Relaxed structures from a DFT study of the aqueous equilibrium C8H6O4 ⇌ C8H5O4⁻ + H⁺; ligand, in any protonation state: phthalate

They can include metastable forms and fragments. Learned potentials proposed many of the starting structures.

A dissolved species (8 C, 6 H and 4 O atoms, singlet), relaxed in B3LYP-D4 in a continuum of water:
18
pbc="F F F"
O 0.475 -1.903 2.602
C 0.027 -0.872 2.115
O -0.513 0.029 2.911
C 0.06 -0.66 0.613
C 0.272 -1.847 -0.106
C 0.358 -1.872 -1.498
C 0.256 -0.682 -2.215
C 0.061 0.515 -1.529
C -0.055 0.557 -0.127
C -0.315 1.904 0.458
O -0.803 2.118 1.568
O -0.005 2.911 -0.343
H 0.367 -2.777 0.453
H 0.51 -2.822 -2.014
H 0.328 -0.677 -3.304
H -0.02 1.442 -2.092
H -0.759 0.88 2.423
H -0.243 3.756 0.084

A dissolved species (8 C, 6 H and 4 O atoms, singlet), relaxed in B3LYP-D4 in a continuum of water:
18
pbc="F F F"
O 0.272 1.292 -2.737
C 0.795 0.944 -1.694
O 2.114 0.89 -1.517
C 0.022 0.634 -0.446
C -0.675 1.69 0.149
C -1.381 1.487 1.338
C -1.397 0.224 1.937
C -0.715 -0.837 1.341
C -0.005 -0.647 0.146
C 0.644 -1.794 -0.542
O 0.834 -2.858 0.241
O 0.962 -1.783 -1.721
H -0.65 2.679 -0.313
H -1.917 2.32 1.797
H -1.95 0.061 2.864
H -0.749 -1.829 1.793
H 1.223 -3.582 -0.284
H 2.572 1.108 -2.352

A dissolved species (8 C, 6 H and 4 O atoms, singlet), relaxed in B3LYP-D4 in a continuum of water:
18
pbc="F F F"
O 2.271 -0.85 -1.29
C 1.487 -1.334 -0.494
O 1.674 -2.528 0.072
C 0.203 -0.688 -0.089
C -0.949 -1.476 0.022
C -2.192 -0.883 0.261
C -2.291 0.503 0.39
C -1.146 1.298 0.29
C 0.105 0.713 0.06
C 1.321 1.581 0.107
O 1.168 2.728 -0.556
O 2.334 1.3 0.722
H -0.876 -2.556 -0.109
H -3.084 -1.509 0.337
H -3.26 0.971 0.576
H -1.218 2.379 0.418
H 2.492 -2.932 -0.277
H 1.962 3.284 -0.441

A dissolved species (8 C, 6 H and 4 O atoms, singlet), relaxed in B3LYP-D4 in a continuum of water:
18
pbc="F F F"
O -2.114 -2.056 -0.53
C -1.243 -1.29 -0.902
O -1.047 -0.98 -2.185
C -0.246 -0.66 0.015
C 0.336 -1.485 0.986
C 1.34 -0.993 1.823
C 1.77 0.33 1.695
C 1.186 1.164 0.739
C 0.171 0.684 -0.098
C -0.469 1.665 -1.025
O -1.797 1.554 -1.072
O 0.149 2.517 -1.639
H 0.015 -2.525 1.063
H 1.791 -1.649 2.571
H 2.555 0.719 2.347
H 1.498 2.207 0.655
H -1.731 -1.405 -2.737
H -2.163 2.202 -1.705

A dissolved species with 12 outer waters (8 C, 30 H and 16 O atoms, singlet), relaxed in B3LYP-D4 in a continuum of water:
54
pbc="F F F"
O -2.193 2.817 -1.19
C -1.636 2.261 -0.246
O -0.469 1.664 -0.332
C -2.219 2.259 1.132
C -2.849 3.429 1.575
C -3.33 3.523 2.882
C -3.182 2.446 3.759
C -2.563 1.271 3.325
C -2.09 1.163 2.012
C -1.567 -0.159 1.542
O -0.658 -0.685 2.333
O -1.994 -0.692 0.521
H -2.935 4.277 0.894
H -3.812 4.444 3.218
H -3.554 2.515 4.784
H -2.47 0.418 4.001
H -0.268 -1.572 1.984
H -0.053 1.624 -1.286
O 0.451 -2.85 1.486
H 1.439 -2.753 1.499
H 0.19 -2.834 0.53
O -1.001 3.336 -3.66
H -1.597 3.05 -4.368
H -1.495 3.175 -2.824
O 1.332 -1.241 -2.193
H 0.948 -0.383 -2.467
H 0.583 -1.762 -1.827
O -0.724 -5.338 1.812
H -1.343 -5.318 2.559
H -0.273 -4.461 1.826
O 1.582 1.21 1.561
H 0.859 1.499 0.968
H 1.139 0.584 2.158
O 3.154 -2.53 1.374
H 3.211 -1.723 0.802
H 3.567 -2.274 2.213
O 3.269 1.928 -2.006
H 3.338 1.172 -1.384
H 3.839 1.686 -2.771
O 3.033 -0.305 -0.248
H 2.383 -0.675 -0.898
H 2.496 0.222 0.392
O -1.858 -5.117 -0.699
H -1.538 -5.261 0.226
H -2.825 -5.113 -0.635
O -0.708 -2.634 -0.961
H -1.194 -3.495 -0.965
H -1.281 -1.99 -0.489
O 0.671 1.474 -2.587
H 0.224 2.136 -3.166
H 1.619 1.752 -2.459
O 4.876 1.253 -4.183
H 5.015 2.005 -4.781
H 4.46 0.576 -4.74

A dissolved species with 12 outer waters (8 C, 30 H and 16 O atoms, singlet), relaxed in B3LYP-D4 in a continuum of water:
54
pbc="F F F"
O -0.044 1.712 0.281
C 0.277 1.689 1.47
O 1.5 1.832 1.906
C -0.758 1.589 2.554
C -1.122 2.759 3.227
C -2.141 2.73 4.184
C -2.8 1.532 4.472
C -2.438 0.361 3.806
C -1.413 0.376 2.85
C -0.973 -0.877 2.175
O -1.801 -1.892 2.284
O 0.094 -0.938 1.566
H -0.615 3.697 2.993
H -2.42 3.649 4.704
H -3.596 1.508 5.22
H -2.939 -0.579 4.038
H -1.48 -2.691 1.728
H 2.202 1.856 1.152
O 2.312 -2.331 0.579
H 3.055 -1.729 0.825
H 1.519 -1.943 1.001
O -2.117 0.171 -0.865
H -1.721 -0.72 -1.018
H -1.433 0.68 -0.382
O -2.422 -3.155 -3.671
H -2.618 -2.337 -4.198
H -1.901 -3.718 -4.263
O -1.053 -2.313 -1.462
H -1.512 -2.642 -2.276
H -0.116 -2.146 -1.724
O 1.638 1.034 -1.872
H 0.956 1.242 -1.201
H 1.632 0.052 -1.946
O -1.062 -3.831 0.749
H -1.739 -4.521 0.678
H -1.071 -3.353 -0.126
O 1.591 -1.738 -1.936
H 1.947 -2.008 -1.044
H 2.101 -2.236 -2.593
O -2.936 -0.843 -5.031
H -3.889 -0.71 -5.15
H -2.641 -0.095 -4.449
O 3.334 1.713 0.112
H 2.848 1.478 -0.723
H 3.855 2.534 -0.071
O -2 1.13 -3.407
H -2.069 0.825 -2.463
H -2.495 1.962 -3.443
O 4.374 -0.589 1.196
H 5.193 -0.836 0.74
H 4.094 0.261 0.777
O 4.8 3.987 -0.309
H 4.361 4.613 -0.906
H 5.65 3.799 -0.738

A dissolved species with 12 outer waters (8 C, 30 H and 16 O atoms, singlet), relaxed in B3LYP-D4 in a continuum of water:
54
pbc="F F F"
O -1.411 1.557 0.093
C -1.271 1.962 1.242
O -0.364 2.85 1.595
C -2.149 1.503 2.361
C -2.629 2.428 3.295
C -3.548 2.033 4.271
C -3.988 0.708 4.32
C -3.507 -0.225 3.396
C -2.58 0.162 2.422
C -1.974 -0.883 1.533
O -2.85 -1.653 0.933
O -0.757 -1.014 1.429
H -2.303 3.468 3.238
H -3.923 2.764 4.99
H -4.706 0.395 5.081
H -3.831 -1.266 3.447
H -2.395 -2.364 0.328
H 0.216 3.125 0.806
O -0.288 -1.806 -2.344
H -0.763 -0.957 -2.514
H 0.47 -1.537 -1.78
O 1.293 3.492 -0.306
H 1.275 2.811 -1.04
H 1.196 4.36 -0.727
O 1.369 -0.675 -0.451
H 2.264 -0.429 -0.112
H 0.755 -0.716 0.306
O 3.488 2.756 1.225
H 3.173 2.727 2.141
H 2.723 3.095 0.704
O 3.853 0.278 0.09
H 4.572 -0.225 0.537
H 3.765 1.137 0.572
O 5.863 -1.168 1.341
H 5.602 -2.09 1.494
H 6.668 -1.231 0.803
O 4.004 1.132 -2.53
H 4.054 0.761 -1.615
H 4.222 0.392 -3.116
O 1.289 1.526 -2.109
H 1.22 0.755 -1.493
H 2.214 1.455 -2.445
O -1.349 0.739 -2.688
H -0.446 1.114 -2.756
H -1.604 0.972 -1.776
O -1.725 -3.351 -0.595
H -1.194 -2.793 -1.219
H -2.303 -3.885 -1.19
O -0.88 -3.877 -4.062
H -0.591 -3.109 -3.515
H -1.067 -3.509 -4.939
O -3.006 -4.8 -2.574
H -2.313 -4.489 -3.208
H -3.833 -4.41 -2.893

A dissolved species (8 C, 5 H and 4 O atoms, charge -1, singlet), relaxed in B3LYP-D4 in a continuum of water:
17
pbc="F F F"
O -0.676 -0.593 3.026
C -0.408 -1.079 1.912
O -0.293 -2.341 1.715
C -0.261 -0.134 0.723
C -0.942 1.088 0.863
C -0.937 2.06 -0.135
C -0.214 1.836 -1.307
C 0.488 0.643 -1.458
C 0.475 -0.363 -0.474
C 1.294 -1.586 -0.837
O 1.056 -2.721 -0.237
O 2.153 -1.517 -1.72
H -1.496 1.266 1.785
H -1.494 2.99 0.007
H -0.192 2.586 -2.102
H 1.064 0.469 -2.367
H 0.382 -2.604 0.609

A dissolved species (8 C, 5 H and 4 O atoms, charge -1, singlet), relaxed in B3LYP-D4 in a continuum of water:
17
pbc="F F F"
O -2.35 1.046 1.619
C -1.281 1.221 1.053
O -0.646 2.396 1.082
C -0.591 0.179 0.244
C -1.402 -0.802 -0.353
C -0.843 -1.793 -1.157
C 0.54 -1.812 -1.367
C 1.353 -0.845 -0.772
C 0.807 0.156 0.044
C 1.777 1.108 0.73
O 1.9 0.991 1.978
O 2.417 1.901 -0.009
H -2.481 -0.764 -0.196
H -1.484 -2.544 -1.623
H 0.989 -2.585 -1.996
H 2.433 -0.872 -0.929
H -1.137 3.018 1.652

A dissolved species (8 C, 5 H and 4 O atoms, charge -1, singlet), relaxed in B3LYP-D4 in a continuum of water:
17
pbc="F F F"
O 2.507 -0.656 1.239
C 2.003 -0.154 0.25
O 2.721 0.279 -0.789
C 0.543 0.173 0.133
C 0.161 1.5 0.374
C -1.19 1.854 0.358
C -2.161 0.881 0.102
C -1.777 -0.44 -0.138
C -0.426 -0.813 -0.133
C -0.02 -2.243 -0.455
O -0.902 -3.14 -0.369
O 1.18 -2.428 -0.801
H 0.924 2.254 0.583
H -1.482 2.89 0.546
H -3.219 1.152 0.084
H -2.531 -1.2 -0.348
H 3.668 0.093 -0.636

A dissolved species (8 C, 5 H and 4 O atoms, charge -1, singlet), relaxed in B3LYP-D4 in a continuum of water:
17
pbc="F F F"
O 1.231 -1.308 -2.265
C 0.371 -1.646 -1.296
O -0.104 -2.767 -1.29
C 0.161 -0.657 -0.186
C 0.71 -0.988 1.06
C 0.585 -0.109 2.138
C -0.094 1.102 1.972
C -0.644 1.428 0.731
C -0.532 0.558 -0.361
C -1.203 0.897 -1.685
O -1.434 -0.067 -2.465
O -1.493 2.104 -1.906
H 1.247 -1.932 1.18
H 1.019 -0.372 3.106
H -0.2 1.792 2.813
H -1.188 2.366 0.602
H 1.567 -0.401 -2.151

A dissolved species with 12 outer waters (8 C, 29 H and 16 O atoms, charge -1, singlet), relaxed in B3LYP-D4 in a continuum of water:
53
pbc="F F F"
O -2.997 1.891 -0.442
C -1.799 1.766 -0.761
O -1.077 0.793 -0.341
C -1.17 2.825 -1.653
C -1.877 4.039 -1.694
C -1.444 5.13 -2.445
C -0.28 5.019 -3.205
C 0.427 3.819 -3.199
C 0.021 2.712 -2.432
C 0.943 1.519 -2.566
O 0.937 0.575 -1.667
O 1.736 1.454 -3.512
H -2.791 4.119 -1.107
H -2.018 6.059 -2.435
H 0.078 5.859 -3.804
H 1.332 3.727 -3.799
H 0.118 0.675 -1.008
O 4.511 -0.457 0.609
H 5.023 -0.969 1.252
H 3.827 0.018 1.145
O -4.034 0.373 1.564
H -4.992 0.497 1.491
H -3.649 0.903 0.818
O 0.409 -4.34 2.066
H 0.702 -3.757 1.32
H 1.213 -4.523 2.575
O 0.225 -0.403 1.804
H -0.309 -1.015 2.369
H -0.404 0.051 1.208
O 3.267 -2.16 -1.183
H 3.733 -1.546 -0.567
H 3.235 -1.688 -2.048
O 3.188 -0.887 -3.651
H 4.077 -0.646 -3.952
H 2.696 -0.032 -3.595
O -1.203 -2.341 3.136
H -1.974 -2.346 2.507
H -0.641 -3.098 2.846
O -3.211 -2.25 1.302
H -3.55 -1.327 1.392
H -2.667 -2.224 0.478
O -1.606 -1.936 -0.955
H -1.557 -0.967 -0.828
H -0.708 -2.238 -0.684
O 0.901 -2.513 0.108
H 1.745 -2.385 -0.399
H 0.803 -1.716 0.679
O 2.593 0.918 1.991
H 2.817 1.076 2.92
H 1.729 0.437 2.01
O -1.997 -2.598 5.751
H -2.598 -3.357 5.789
H -1.732 -2.535 4.801

A dissolved species with 12 outer waters (8 C, 29 H and 16 O atoms, charge -1, singlet), relaxed in B3LYP-D4 in a continuum of water:
53
pbc="F F F"
O -1.855 0.895 0.852
C -1.47 0.829 -0.339
O -1.63 -0.208 -1.063
C -0.844 2.061 -0.959
C -1.306 3.282 -0.444
C -0.858 4.507 -0.937
C 0.096 4.532 -1.954
C 0.591 3.331 -2.458
C 0.135 2.086 -1.992
C 0.81 0.902 -2.636
O 0.229 -0.267 -2.652
O 1.912 1.037 -3.181
H -2.048 3.262 0.354
H -1.255 5.437 -0.523
H 0.462 5.481 -2.352
H 1.35 3.348 -3.24
H -0.635 -0.28 -2.07
O 1.467 0.289 3.052
H 0.733 0.946 3.071
H 1.024 -0.587 2.985
O 3.266 -1.389 -3.268
H 2.81 -0.517 -3.327
H 4.186 -1.207 -3.511
O -2.333 -1.438 2.153
H -2.63 -2.007 1.41
H -2.189 -0.562 1.71
O -0.852 -4.23 -1.244
H -1.619 -3.679 -0.951
H -1.13 -5.146 -1.093
O 3.697 2.234 -1.202
H 3.207 1.71 -0.525
H 3.228 2.001 -2.024
O -0.563 2.181 2.888
H -1.182 2.168 3.634
H -1.069 1.799 2.131
O 3.167 -1.838 -0.501
H 2.456 -2.482 -0.261
H 3.163 -1.76 -1.481
O -2.817 -2.532 -0.357
H -2.451 -1.653 -0.639
H -3.703 -2.586 -0.747
O 0.215 -2.191 2.688
H 0.21 -2.755 3.477
H -0.737 -1.953 2.528
O 1.24 -3.545 0.452
H 0.485 -3.784 -0.135
H 0.841 -3.088 1.227
O 2.191 0.571 0.384
H 2.535 -0.311 0.101
H 1.994 0.486 1.346
O -4.118 -1.263 4.245
H -4.902 -0.805 3.907
H -3.505 -1.312 3.472

A dissolved species with 12 outer waters (8 C, 29 H and 16 O atoms, charge -1, singlet), relaxed in B3LYP-D4 in a continuum of water:
53
pbc="F F F"
O -0.392 1.897 1.686
C -0.289 1.777 0.446
O -0.829 0.828 -0.216
C 0.489 2.833 -0.315
C 0.354 4.139 0.181
C 0.979 5.225 -0.432
C 1.79 5.014 -1.548
C 1.965 3.721 -2.034
C 1.318 2.617 -1.45
C 1.642 1.293 -2.087
O 0.834 0.27 -1.906
O 2.65 1.156 -2.779
H -0.268 4.3 1.062
H 0.836 6.231 -0.032
H 2.292 5.852 -2.037
H 2.613 3.549 -2.893
H 0.026 0.493 -1.272
O -0.705 -2.785 2.193
H -0.996 -3.428 2.856
H -0.112 -3.273 1.555
O 0.848 -2.045 -3.597
H 1.83 -2.017 -3.66
H 0.661 -1.239 -3.078
O -0.352 -3.97 -2.004
H 0.11 -3.325 -2.591
H -1.237 -3.567 -1.841
O 0.791 -0.514 2.677
H 0.192 -1.288 2.568
H 0.281 0.262 2.368
O -2.424 1.475 3.544
H -1.773 1.594 2.818
H -3.119 0.887 3.165
O 3.56 -1.392 -3.479
H 4.047 -1.306 -4.312
H 3.269 -0.477 -3.258
O -2.826 -2.826 -1.47
H -3.129 -2.267 -2.201
H -2.689 -2.203 -0.71
O 2.191 -1.272 0.348
H 1.742 -0.923 1.153
H 1.751 -0.829 -0.397
O 0.996 -3.791 0.381
H 1.491 -2.941 0.31
H 0.514 -3.874 -0.481
O -2.379 -1.225 0.699
H -1.8 -0.467 0.438
H -1.813 -1.803 1.267
O -4.272 -0.268 2.405
H -4.953 0.187 1.887
H -3.637 -0.63 1.734
O -0.68 0.031 5.179
H -0.032 -0.219 4.493
H -1.356 0.535 4.668

A dissolved species with 12 outer waters (8 C, 29 H and 16 O atoms, charge -1, singlet), relaxed in B3LYP-D4 in a continuum of water:
53
pbc="F F F"
O -2.678 -0.827 -1.947
C -2.009 -1.565 -1.225
O -2.082 -1.576 0.088
C -1.045 -2.565 -1.766
C -1.369 -3.255 -2.942
C -0.509 -4.231 -3.446
C 0.685 -4.517 -2.776
C 1.021 -3.824 -1.609
C 0.168 -2.839 -1.099
C 0.618 -2.024 0.094
O 0.795 -2.598 1.193
O 0.827 -0.788 -0.122
H -2.314 -3.037 -3.445
H -0.773 -4.773 -4.357
H 1.363 -5.28 -3.166
H 1.964 -4.034 -1.1
H -2.57 -0.791 0.513
O 0.723 1.008 -2.192
H 0.677 0.282 -1.528
H -0.051 1.59 -2
O 0.263 3.536 0.711
H 0.072 2.688 1.186
H 0.155 4.246 1.361
O 0.383 -0.985 3.43
H 0.581 -1.556 2.648
H 1.22 -0.493 3.606
O 3.083 0.441 0.909
H 2.305 -0.085 0.613
H 2.982 1.277 0.399
O -0.314 1.047 1.56
H 0.08 0.453 0.876
H -0.132 0.548 2.384
O -2.373 -0.885 3.894
H -2.555 -0.428 4.728
H -1.392 -0.875 3.805
O -2.945 0.409 1.515
H -2.03 0.792 1.488
H -2.952 -0.033 2.398
O -1.252 2.865 -1.579
H -2.109 2.461 -1.306
H -0.841 3.206 -0.757
O 3.984 4.427 -2.149
H 3.407 3.791 -1.661
H 3.385 4.885 -2.757
O 2.724 0.493 3.608
H 2.533 1.4 3.892
H 2.88 0.557 2.629
O 2.45 2.629 -0.74
H 1.771 3.083 -0.19
H 1.909 2.055 -1.339
O -3.66 1.585 -0.965
H -3.406 0.721 -1.357
H -3.646 1.392 -0.008

A dissolved species with 12 outer waters (8 C, 29 H and 16 O atoms, charge -1, singlet), relaxed in B3LYP-D4 in a continuum of water:
53
pbc="F F F"
O -3.105 0.361 -1.281
C -2.277 -0.372 -0.742
O -1.896 -0.255 0.507
C -1.683 -1.538 -1.472
C -2.582 -2.452 -2.037
C -2.114 -3.595 -2.689
C -0.74 -3.826 -2.786
C 0.16 -2.913 -2.233
C -0.293 -1.758 -1.579
C 0.73 -0.766 -1.078
O 1.84 -1.22 -0.685
O 0.432 0.463 -1.093
H -3.655 -2.274 -1.943
H -2.826 -4.305 -3.118
H -0.366 -4.716 -3.298
H 1.234 -3.08 -2.325
H -2.239 0.601 0.993
O 3.584 -1.635 2.877
H 4.371 -2.192 2.969
H 2.92 -2.203 2.403
O 1.692 -2.99 1.44
H 0.861 -2.629 1.838
H 1.777 -2.478 0.604
O -1.005 2.078 -2.712
H -1.878 1.66 -2.78
H -0.487 1.441 -2.157
O -0.592 3.616 1.49
H -0.871 3.873 0.581
H 0.222 3.084 1.366
O -2.63 1.817 1.784
H -3.274 2.249 1.174
H -1.853 2.436 1.767
O 3.692 0.164 0.765
H 3.748 -0.422 1.557
H 3.049 -0.304 0.172
O -0.559 -1.808 2.49
H -1.068 -1.491 1.72
H -0.19 -0.97 2.864
O -1.633 4.136 -1.04
H -1.523 4.984 -1.496
H -1.345 3.439 -1.687
O 6.125 0.421 -0.477
H 6.366 -0.463 -0.789
H 5.249 0.298 -0.031
O 1.442 1.767 1.059
H 1.06 1.328 0.256
H 2.355 1.402 1.093
O 0.444 0.612 3.348
H -0.301 1.161 3.633
H 0.768 1.038 2.514
O -4.043 2.839 -0.365
H -3.795 1.965 -0.738
H -3.298 3.421 -0.631

A dissolved species with 12 outer waters (8 C, 29 H and 16 O atoms, charge -1, singlet), relaxed in B3LYP-D4 in a continuum of water:
53
pbc="F F F"
O -2.493 -0.647 0.245
C -1.734 -0.5 -0.716
O -1.452 0.669 -1.234
C -1.078 -1.644 -1.414
C -1.777 -2.853 -1.535
C -1.218 -3.924 -2.233
C 0.049 -3.792 -2.81
C 0.756 -2.593 -2.686
C 0.205 -1.514 -1.985
C 1.04 -0.268 -1.782
O 1.437 -0.045 -0.605
O 1.313 0.444 -2.785
H -2.774 -2.939 -1.1
H -1.774 -4.859 -2.333
H 0.492 -4.627 -3.357
H 1.752 -2.496 -3.123
H -1.815 1.475 -0.691
O 3.907 1.747 2.372
H 3.713 2.113 3.248
H 3.799 0.766 2.474
O -0.388 2.623 2.058
H -0.298 3.408 2.619
H 0.47 2.555 1.55
O 1.583 3.132 -2.072
H 1.811 3.044 -1.122
H 1.516 2.195 -2.374
O -0.259 0.194 3.43
H -0.397 1.063 2.989
H -1.154 -0.152 3.652
O 1.048 -1.468 1.679
H 1.093 -0.999 0.811
H 0.532 -0.871 2.274
O -2.152 2.79 -0.027
H -1.726 3.422 -0.661
H -1.569 2.798 0.772
O -0.849 4.367 -1.853
H 0.018 3.904 -1.994
H -1.29 4.345 -2.715
O 3.591 -0.966 2.491
H 2.657 -1.192 2.228
H 3.705 -1.347 3.374
O -0.052 -0.099 -5.099
H -0.282 -1.038 -5.034
H 0.444 0.085 -4.264
O -2.707 -0.975 4.044
H -2.718 -1.693 3.362
H -2.651 -1.436 4.895
O 1.859 2.32 0.614
H 1.733 1.447 0.16
H 2.62 2.177 1.229
O -2.587 -2.767 1.974
H -2.563 -2.089 1.257
H -3.385 -3.289 1.801
